Relaxed structures: amorphous As30Ge17Te44S9

A learned potential made each cell by melting and quenching, and DFT then relaxed it at 0 K.

A cell of the glass, with its volume free (30 As, 17 Ge, 9 S and 44 Te atoms), relaxed in r2SCAN+rVV10:
100
Lattice="14.6041 0 0 0 14.6041 0 0 0 14.6041" pbc="T T T"
Te 9.29 9.059 0.329
Te 8.144 13.123 0.623
Te 0.01 13.997 0.829
Ge 10.373 11.499 0.917
S 4.01 13.62 1.017
Te 7.565 2.694 1.142
As 3.342 6.447 1.252
As 6.634 6.49 1.299
As 11.427 7.849 1.298
Te 13.233 9.796 1.535
As 4.968 4.59 1.613
Te 2.51 2.484 1.794
Te 0.851 5.787 1.841
As 8.606 5.082 1.86
Ge 4.303 9.788 2.229
Ge 2.132 13.289 2.206
Te 12.435 3.915 2.513
As 5.428 14.515 2.52
Te 9.393 1.092 2.737
Te 2 10.808 2.924
Te 6.533 10.76 3.17
Te 12.387 13.451 3.235
As 3.57 7.699 3.389
Te 10.118 7.936 3.567
Te 10.094 11.883 3.621
As 1.577 4.053 3.711
As 3.776 1.309 3.777
Ge 10.365 3.217 3.955
As 4.953 4.633 4.107
As 14.114 2.722 4.2
Te 5.992 7.055 4.246
S 2.207 14.377 4.195
As 8.559 4.871 4.327
As 5.337 12.758 4.34
As 6.842 3.065 4.486
Te 14.199 7.648 4.927
Te 14.034 12.492 5.214
Te 7.492 13.558 5.644
Ge 11.684 7.969 5.681
As 13.331 4.319 5.932
As 4.026 9.626 6.11
As 11.593 0.338 6.193
Te 11.12 2.906 6.558
Te 2.342 3.908 6.796
Te 14.074 0.131 6.911
Te 3.397 7.132 6.879
S 6.068 10.022 6.904
Te 10.607 10.047 6.891
Te 6.727 3.166 7.11
As 4.867 1.273 7.206
S 11.047 6.461 7.243
Ge 0.853 7.663 7.252
S 2.539 12.796 7.539
S 0.636 9.842 7.822
Ge 2.743 10.598 7.931
As 0.032 3.744 7.994
Te 6.108 13.704 8.014
Te 10.016 13.933 8.05
Ge 10.529 8.147 8.696
Te 14.411 6.134 9.104
Te 6.711 6.917 9.12
Ge 6.119 9.46 9.092
Ge 3.988 1.887 9.446
Te 3.736 4.442 9.54
S 1.855 1.121 9.581
Te 8.219 10.952 9.601
Ge 2.278 13.542 9.665
Te 9.022 1.235 9.765
Te 9.41 4.675 9.944
Te 12.549 9.182 10.104
Te 0.056 12.303 10.143
Te 3.806 9.89 10.236
As 8.948 7.265 10.419
S 12.74 0.769 10.519
As 5.474 0.999 11.209
Te 4.418 13.194 11.178
As 10.83 12.265 11.324
As 11.644 4.706 11.405
Ge 13.763 13.93 11.937
Ge 9.595 14.36 11.87
Ge 12.238 2.343 12.04
Ge 4.539 4.524 12.175
As 8.735 11.125 12.19
As 1.981 7.21 12.375
As 12.237 8.395 12.546
As 7.54 13.27 12.717
Te 1.245 10.616 12.856
Ge 8.352 3.529 13.061
As 0.989 0.453 13.188
Te 14.55 2.844 13.179
S 2.628 5.187 13.226
Te 6.7 5.894 13.169
Te 14.11 6.651 13.211
Te 4.488 2.153 13.347
As 12.154 12.599 13.409
Ge 13.341 10.378 13.561
Te 10.5 5.075 13.736
Te 10.587 1.25 13.76
Te 4.634 9.562 14.268
As 2.155 8.664 14.404

A cell of the glass, with its volume free (30 As, 17 Ge, 9 S and 44 Te atoms), relaxed in r2SCAN+rVV10:
100
Lattice="14.664 0 0 0 14.664 0 0 0 14.664" pbc="T T T"
As 0.429 6.583 0.009
Te 3.757 2.474 0.244
Te 7.125 7.394 0.263
S 5.07 11.135 0.449
Ge 5.271 0.33 0.59
As 7.537 1.193 0.907
As 14.063 4.533 0.908
As 11.357 11.908 1.165
As 13.569 8.065 1.296
Te 2.561 6.023 1.489
As 13.799 12.062 1.462
As 6.544 3.297 1.887
As 13.629 14.448 2.061
Te 0.943 9.146 2.497
Te 10.724 9.721 2.466
Ge 5.04 12.037 2.481
S 4.433 14.199 2.519
Te 8.87 4.361 2.624
Te 5.557 7.726 2.569
As 0.861 2.243 2.743
Te 10.045 0.3 2.758
Te 12.6 6.309 3.121
S 7.119 11.843 3.342
As 1.112 14.506 3.33
As 14.32 11.129 3.645
Te 13.025 2.683 3.745
Ge 1.888 5.594 4.006
As 12.337 0.077 4.131
Te 7.752 8.068 4.181
Te 3.506 10.792 4.159
Te 2.529 3.117 4.511
As 12.378 9.839 4.496
Ge 9.47 2.175 4.615
As 7.667 5.498 4.744
As 14.53 6.767 4.857
Te 6.735 1.817 5.054
Te 11.094 11.921 5.45
Te 3.575 6.936 5.538
Ge 6.642 12.315 5.493
Te 0.429 14.402 5.819
Te 4.064 12.905 5.858
As 4.995 4.847 6.237
As 9.665 5.162 6.212
Ge 7.543 14.422 6.379
S 9.75 0.055 6.457
Te 13.799 2.791 6.625
Te 10.342 7.679 6.608
As 14.348 5.436 6.895
Te 7.367 10.268 6.945
Te 0.063 10.966 7.288
Te 6.287 6.437 7.83
Ge 12.304 11.824 7.776
Ge 12.418 6.653 7.89
Te 4.427 1.124 7.973
Te 3.016 3.625 7.979
Ge 10.066 1.466 8.299
As 8.278 4.781 8.305
Te 12.38 14.398 8.543
As 6.796 14.124 8.715
S 3.981 10.77 9.048
Te 8.203 11.886 9.071
As 11.409 4.84 9.245
Te 0.151 2.546 9.434
Te 2.61 7.017 9.372
As 0.405 9.699 9.545
Te 11.071 10.258 9.458
As 2.595 14.562 9.459
S 8.214 0.916 9.608
Ge 12.945 8.446 9.608
As 9.548 6.438 9.722
Ge 3.916 9.038 10.502
Ge 3.703 12.52 10.456
Ge 3.645 3.603 10.592
As 13.591 0.617 10.748
S 5.852 4.066 10.699
As 13.345 5.334 10.728
Te 6.439 8.481 10.837
Te 14.249 11.56 11.217
As 11.559 1.806 11.505
Te 3.113 1.234 11.693
Te 2.149 5.475 11.651
Ge 6.326 6.019 11.761
S 5.533 12.633 11.822
Te 12.535 7.494 12.02
Ge 2.035 11.606 11.99
Te 8.867 5.571 12.151
S 2.847 9.525 12.426
Ge 12.797 3.69 12.479
As 9.233 14.114 12.626
Te 7.695 1.604 12.946
Te 11.508 10.793 13.428
Te 8.783 10.259 13.538
Te 0.356 2.932 13.59
Te 11.464 0.398 13.697
As 5.096 6.141 13.879
Ge 4.683 13.023 13.874
Te 2.072 13.195 14.008
As 5.933 3.821 14.205
Te 11.616 4.743 14.566
Te 8.204 12.763 14.579

A cell of the glass, with its volume free (30 As, 17 Ge, 9 S and 44 Te atoms), relaxed in r2SCAN+rVV10:
100
Lattice="14.6535 0 0 0 14.6535 0 0 0 14.6535" pbc="T T T"
Te 9.03 0.062 0.04
Te 12.63 2.313 0.168
Ge 11.578 14.506 0.407
Te 3.173 5.904 0.601
Te 11.834 7.299 0.597
Te 14.574 6.377 0.705
As 4.457 3.108 0.995
Te 3.278 11.354 1.165
As 0.733 12.084 1.413
Te 5.356 0.708 1.942
Te 6.518 8.481 1.963
Te 9.757 10.541 2.019
Te 9.662 3.755 2.169
S 12.351 13.431 2.205
Ge 12.143 3.206 2.721
Ge 13.993 4.885 2.784
Te 14.531 10.106 2.912
As 6.34 5.016 3.06
As 3.118 0.259 3.278
S 0.941 3.402 3.309
As 4.226 8.441 3.278
Ge 3.873 12.581 3.39
Ge 10.541 12.686 3.381
Te 3.819 5.839 3.613
Te 9.143 0.201 3.832
As 8.151 9.457 3.808
Te 6.389 12.353 4.076
Te 9.574 7.113 4.243
As 6.554 2.863 4.342
As 12.479 1.576 4.523
S 0.38 13.726 4.535
S 13.708 6.232 4.553
Ge 14.113 11.748 4.912
As 7.208 6.195 5.106
As 4.244 3.083 5.235
S 2.974 11.586 5.203
As 0.076 2.54 5.275
As 5.128 8.544 5.612
Te 11.626 11.929 5.634
Te 3.709 0.577 5.832
Te 11.043 3.423 5.776
Ge 5.054 10.974 5.866
Ge 13.436 4.564 6.049
As 7.612 4.03 6.315
Te 9.532 14.258 6.577
Ge 10.117 7.873 6.836
Te 2.778 8.58 6.773
Ge 1.113 13.675 6.83
Te 8.797 10.103 7.174
Te 7.061 0.617 7.43
Te 0.016 11.157 7.364
Te 5.214 4.02 7.494
Te 12.61 8.301 7.46
Ge 7.147 8.034 7.674
Te 13.625 0.496 7.781
Ge 13.223 5.83 8.188
Te 1.922 3.493 8.276
As 8.958 6.324 8.376
Te 5.377 11.583 8.379
Te 3.871 7.629 9.167
Ge 0.852 1.405 9.313
Te 0.831 6.162 9.449
As 5.95 9.289 9.519
Ge 7.953 1.508 9.709
Te 10.634 13.267 9.746
As 11.517 4.84 9.781
As 0.1 8.775 9.846
S 2.433 14.454 9.776
As 10.546 7.067 10.15
Te 7.432 4.016 10.329
Te 10.449 1.255 10.396
As 2.393 9.609 10.531
As 9.731 10.011 11.074
As 8.552 12.204 11.145
S 6.63 0.549 11.303
As 12.107 10.66 11.631
Te 14.5 1.526 11.734
S 3.877 2.986 11.794
Te 0.71 11.8 11.811
Te 13.05 4.733 11.935
Ge 1.634 14.303 11.883
Te 13.303 8.347 12.005
Ge 6.077 2.6 12.052
As 9.184 6.284 12.082
Te 5.315 11.302 12.11
Te 3.158 6.152 12.34
Te 5.963 7.165 12.338
As 2.435 8.647 12.81
Te 8.664 8.703 13.135
S 12.59 13.509 13.344
Ge 11.112 5.531 13.492
As 4.764 9.191 13.559
As 8.981 12.283 13.617
As 2.849 2.535 13.754
As 12.275 11.361 14.032
Te 3.192 14.582 13.969
As 0.025 10.631 14.13
As 10.243 3.326 14.28
Te 6.442 12.503 14.324
Te 6.665 3.586 14.375

A cell of the glass, with its volume free (30 As, 17 Ge, 9 S and 44 Te atoms), relaxed in r2SCAN+rVV10:
100
Lattice="14.6032 0 0 0 14.6032 0 0 0 14.6032" pbc="T T T"
As 1.453 12.707 0.118
S 4.197 9.609 0.317
Te 5.625 6.421 0.479
Ge 2.227 8.542 0.627
Te 8.865 3.91 0.686
As 6.213 3.865 0.827
Te 11.732 6.816 0.906
Te 9.075 7.877 1.027
As 12.452 3.132 1.055
Te 12.318 10.504 1.32
S 10.039 0.102 1.416
Te 3.433 0.512 1.362
Ge 9.708 10.484 1.445
Te 6.405 12.196 1.459
Te 0.279 2.933 1.965
As 13.652 0.002 2.529
As 11.55 1.361 2.603
As 11.518 4.857 2.643
Te 1.612 11.884 2.621
Ge 4.1 12.911 2.629
As 8.548 12.096 3.033
Te 1.711 8.475 3.159
Te 6.822 1.994 3.387
Te 2.634 5.835 3.462
Te 5.75 9.35 3.475
As 13.651 5.488 3.719
Te 12.277 12.508 3.704
Ge 4.384 1.147 3.762
Te 7.614 5.961 3.839
S 4.431 13.7 4.703
As 7.619 10.649 4.827
S 3.345 2.766 4.851
Te 13.722 3.158 4.949
Te 9.9 9.39 4.872
Te 8.111 0.12 5.025
Ge 6.003 7.448 5.238
S 1.036 0.121 5.477
As 12.388 6.542 5.635
Te 8.944 4.642 5.861
Te 3.756 6.308 5.949
Te 11.859 14.263 5.897
Te 1.816 11.424 6.078
Ge 1.564 2.235 6.302
As 6.71 3.567 6.721
As -0.001 6.728 6.714
As 12.185 4.4 6.912
Te 9.154 12.557 7.049
S 12.921 10.246 7.057
As 9.597 8.192 7.245
Ge 7.697 1.4 7.281
As 1.304 13.638 7.41
Te 6.983 8.48 7.456
Ge 13.423 13.638 7.901
As 5.705 0.159 8.043
Ge 14.365 8.78 7.994
Te 2.2 9.678 8.125
As 13.869 5.243 8.554
Ge 7.043 12.795 8.624
Te 9.912 1.636 8.733
Te 13.346 1.531 8.841
S 9.792 9.655 9.04
Te 2.966 3.92 9.084
Te 4.861 6.063 9.073
Ge 11.96 10.319 9.111
Te 5.04 11.216 9.068
As 6.653 4.144 9.163
Te 8.866 5.484 9.15
Ge 10.083 13.663 9.262
As 12.09 6.69 9.541
As 12.271 12.688 9.911
Te 1.114 1.484 10.261
As 13.439 8.643 10.272
As 5.186 0.734 10.377
Ge 4.271 13.029 10.815
As 8.244 13.017 10.77
As 7.599 0.734 11.204
Te 1.651 12.752 11.168
Te 11.771 4.927 11.491
Ge 2.53 4.444 11.574
Te 6.04 8.751 11.593
As 2.01 10.157 11.581
Te 9.093 5.614 11.954
Te 0.12 3.647 12.18
As 2.922 6.773 12.235
Te 10.831 1.36 12.361
As 5.394 6.361 12.465
S 11.469 8.712 12.7
Ge 4.234 10.236 12.762
S 5.046 12.329 12.832
As 9.287 8.603 12.92
As 6.019 3.073 13.102
Ge 11.803 11.043 13.246
Te 3.436 2.71 13.318
Te 14.329 6.307 13.537
Te 9.063 11.426 13.681
Te 6.831 0.608 13.77
Te 0.564 10.14 13.832
Ge 9.379 1.477 14.379
As 2.177 6.197 14.5
Te 13.787 13.988 14.571

A cell of the glass, with its volume free (30 As, 17 Ge, 9 S and 44 Te atoms), relaxed in r2SCAN+rVV10:
100
Lattice="14.5467 0 0 0 14.5467 0 0 0 14.5467" pbc="T T T"
Ge 5.447 1.892 0.012
Te 4.096 4.14 0.117
Te 3.61 7.735 0.291
Te 8.447 5.713 0.366
Te 3.786 11.118 0.8
As 2.874 13.599 0.859
Te 12.166 7.892 1.08
Ge 8.701 10.182 1.239
As 6.383 6.991 1.46
As 0.164 8.349 1.485
Ge 8.318 3.369 1.583
As 7.168 12.064 1.745
Te 13.452 14.118 1.882
Te 4.74 0.454 2.074
Te 0.042 10.966 2.07
As 10.871 11.011 2.238
Te 10.553 2.278 2.488
Te 9.437 13.223 2.478
As 1.061 5.131 2.714
S 13.431 4.538 2.878
Te 7.653 8.624 3.047
As 6.531 3.123 3.269
Te 5.362 5.462 3.347
Ge 12.375 6.484 3.269
Te 2.123 2.943 3.711
Te 2.988 8.394 4.205
Ge 1.585 10.6 4.157
Te 10.002 6.137 4.25
Te 13.073 1.017 4.398
Te 3.395 12.463 4.398
S 13.654 7.767 4.635
Ge 10.297 3.614 4.734
Ge 1.06 6.659 4.677
Te 10.556 9.98 4.718
As 12.059 13.26 5.165
Te 7.856 3.002 5.579
As 9.681 13.907 5.667
As 1.825 14.159 5.71
As 8.772 11.564 5.815
S 0.308 10.504 6.017
Te 5.351 0.925 6.278
Ge 2.069 3.314 6.29
Te 6.655 8.721 6.441
Te 12.117 3.171 6.484
As 7.333 6.134 6.761
Te 1.224 5.639 7.045
Ge 0.441 12.527 6.979
As 4.267 3.033 7.413
As 12.748 13.385 7.522
As 3.519 14.058 7.514
Ge 3.251 10.568 7.564
S 0.877 1.893 7.657
As 12.101 11.047 8.105
Ge 9.68 11.492 8.134
Te 11.656 6.371 8.196
Te 5.864 11.711 8.314
Te 9.319 14.064 8.333
Te 9.419 3.042 8.461
Ge 9.146 5.72 8.473
Ge 5.529 8.276 8.745
As 2.799 1.518 8.854
As 5.925 5.862 8.895
S 3.342 8.757 8.96
S 1.621 11.969 8.967
Te 14.515 8.237 9.744
As 8.931 9.671 9.68
Te 6.978 2.53 9.757
Ge 11.827 8.273 10.143
As 6.532 10.019 10.195
Ge 0.124 10.737 10.324
As 12.573 12.026 10.339
Te 5.772 13.653 10.346
As 7.805 6.346 10.491
Te 12.216 1.381 10.655
Te 14.292 4.227 10.727
Te 3.087 6.168 11.078
As 11.675 4.861 11.303
As 4.045 12.098 11.612
Te 9.944 0.012 11.689
As 9.391 10.952 11.8
Te 1.057 0.051 11.927
Te 7.653 4.141 11.887
As 11.778 10.354 11.94
S 11.614 6.943 12.041
As 3.026 3.771 12.275
S 4.871 1.095 12.517
Te 5.021 7.486 12.476
Te 1.069 10.958 12.803
Ge 3.387 14 13.022
As 0.748 4.269 13.122
Ge 12.305 1.733 13.211
As 5.514 11 13.308
Te 0.979 8.225 13.433
Te 8.688 8.944 13.464
Te 11.608 4.143 13.873
Te 7.072 13.029 13.87
Te 12.365 12.3 14.006
Te 0.339 1.674 14.066
As 10.913 14.494 14.2
S 7.712 1.899 14.49

A cell of the glass, with its volume free (30 As, 17 Ge, 9 S and 44 Te atoms), relaxed in r2SCAN+rVV10:
100
Lattice="14.5691 0 0 0 14.5691 0 0 0 14.5691" pbc="T T T"
Te 13.756 4.929 0.125
Ge 13.531 9.049 0.261
Te 13.207 11.652 0.349
Ge 8.053 14.371 0.402
Te 11.629 0.123 0.52
Ge 4.645 7.709 0.458
As 10.121 11.135 0.55
As 7.681 10.378 0.689
S 6.721 6.897 0.79
Te 10.172 6.769 1.013
Te 3.328 3.249 1.779
S 1.853 10.945 1.836
As 7.966 8.364 2.038
Ge 12.593 6.251 2.056
S 3.515 7.652 2.405
Te 0.694 3.808 2.469
As 13.94 8.224 2.535
As 3.647 14.09 2.777
Te 14.535 1.1 2.859
Te 5.667 1.238 2.998
As 10.958 3.034 3.019
As 13.275 11.62 3.022
Te 8.042 14.27 3.002
Te 8.512 4.081 3.16
Ge 3.241 9.765 3.165
S 5.231 10.812 3.266
Te 11.386 13.458 3.356
As 12.051 9.483 3.541
As 12.414 4.809 4.02
As 2.211 0.901 4.332
As 4.848 12.681 4.441
Te 5.366 4.379 4.737
Te 1.721 6.325 4.853
Te 5.844 7.105 4.999
Te 8.768 10.384 4.997
Te 10.707 1.779 5.289
Te 10.801 6.32 5.37
Te 0.954 13.488 5.507
Te 2.454 9.425 5.623
Te 8.103 2.953 5.663
As 13.279 9.481 5.745
Ge 3.05 11.992 6.041
Te 7.44 12.795 6.249
Te 11.935 13.063 6.17
Te 14.22 3.319 6.429
As 7.697 6.547 6.724
Ge 0.086 5.916 6.764
As 12.589 7.381 6.974
As 11.473 10.644 7
As 4.141 4.122 7.115
Ge 8.23 8.925 7.053
Te 3.63 1.552 7.269
Ge 5.676 14.413 7.822
S 6.431 9.775 8.17
S 0.548 11.302 8.316
Te 3.816 12.59 8.502
Te 8.98 12.869 8.535
As 10.557 1.661 8.627
As 9.86 4.113 8.659
Te 6.164 3.881 8.809
Te 0.476 2.402 8.914
Ge 12.962 11.032 8.944
Te 6.248 6.75 8.992
As 9.833 9.064 9.003
S 11.982 4.838 9.064
Te 2.698 8.24 9.085
Te 1.175 5.983 9.169
Ge 0.645 13.613 9.153
Ge 12.564 2.716 9.554
Ge 8.014 10.664 9.561
Te 12.416 13.442 9.927
Te 6.613 0.348 10.318
Te 8.881 6.988 10.374
S 13.348 9.457 10.469
Ge 1.044 10.19 10.532
As 9.776 1.405 11.038
As 3.836 3.52 10.983
As 8.929 3.75 10.986
As 4.223 1.105 11.144
Te 11.918 6.549 11.637
Te 7.059 11.405 11.833
Te 0.173 13.141 11.815
Te 12.188 2.293 12.184
As 5.525 4.669 12.465
Te 1.672 3.004 12.552
As 10.666 4.428 12.678
As 10.249 10.043 12.875
Te 2.811 12.622 12.875
As 7.887 9.232 13.082
Te 1.052 8.499 13.36
Ge 4.73 1.192 13.547
Te 3.454 5.946 13.514
Ge 11.497 8.126 13.712
As 9.888 13.251 13.789
Te 8.432 2.257 14.108
S 4.649 9.774 14.191
Ge 2.513 10.484 14.29
Te 5.691 13.487 14.342
As 5.966 3.158 14.379
As 2.464 1.446 14.532
